Relaxed structures from a DFT study of a free-standing (001) film of 4 cation layers cut from monoclinic (P21/c) HfO2; with 2 × (O replaced by 2 F) on each face per 26 Å² cell

They can include metastable forms, forms that only their symmetry keeps from distorting, and reference structures, such as a clean host or a free molecule. Many lattices were held, and may come from another functional. Learned potentials proposed many of the starting structures, and made any amorphous part.

A film (8 F, 8 Hf and 12 O atoms), relaxed in r2SCAN+rVV10:
28
Lattice="5.0868 0 0 0 5.1829 0 0 0 25.9" pbc="T T F"
F 2.374 0.675 6.977
F 4.051 3.784 7.877
F 4.671 1.279 7.998
Hf 3.011 0.261 8.707
F 1.305 4.295 8.731
Hf 0.07 2.772 9.331
O 1.832 1.737 9.514
O 3.607 3.96 10.288
O 4.133 1.282 10.441
O 0.81 3.425 11.188
Hf 2.551 2.378 11.427
Hf 4.727 4.971 11.877
O 1.385 0.839 12.117
O 3.158 3.841 12.869
O 3.678 1.342 13.03
O 0.364 4.344 13.782
Hf 2.109 0.212 14.023
Hf 4.285 2.805 14.472
O 0.94 1.758 14.711
O 2.703 3.901 15.458
O 3.229 1.223 15.611
O 5.004 3.445 16.386
Hf 1.68 2.411 16.568
F 0.445 0.886 17.166
Hf 3.826 4.922 17.193
F 2.167 3.904 17.901
F 2.785 1.399 18.022
F 4.463 4.512 18.923
